CaMgCuS3 (P-6)

CaMgCuS3 was derived from CaMgZnS3 (P-6; itself a randomly generated crystal) by replacing Zn by Cu.

Method
VASP relaxed the cell in PBE, with PBE PAW potentials (Mg, S, Ca_sv, Cu), a 500 eV cutoff, Gaussian smearing of 0.1 eV. A copy was also relaxed with the machine-learned potential PET-MAD-S 1.6.

Computing times, on virtual CPUs of a shared server
Method | k-points | One run
PBE (VASP) | 7×7×11 | 4 min on 1 CPU
PET-MAD-S 1.6 | n/a | under 1 s on 1 CPU
One run is the wall time to compute the 6-atom cell from scratch, at fixed geometry with those k-points, plus any analysis of its bands, orbitals and charges, which differs between methods.

The density of states is a broadened average over interpolated bands, and can be 20% or more from the value at the Fermi level itself. The formation energy's elemental references include the S8 molecule.

Structure
{"space_group": "P-6 (No. 174)", "abc_angstrom": [6.325, 6.325, 3.64], "angles": [90, 90, 120], "sites": [["Mg", "1b", 0, 0, 0.5], ["S", "3j", 0.3079, 0.3033, 0], ["Ca", "1f", 0.6667, 0.3333, 0.5], ["Cu", "1c", 0.3333, 0.6667, 0]]}

Properties
Property | Method and value
Formation energy (eV/atom) | PBE gives −1.048, PET-MAD-S 1.6 gives −1.253
Volume per atom (Å³) | PBE gives 21.02, PET-MAD-S 1.6 gives 20.67
Bulk modulus (GPa) | PET-MAD-S 1.6 gives 65
Density of states at E_F (states/eV per atom) | PBE gives 0.52

It has no band gap in PBE, and the states at the Fermi level are mainly S p and Cu d.

Stability
At 0 K, PET-MAD-S 1.6 finds no imaginary vibration in a supercell of 48 atoms.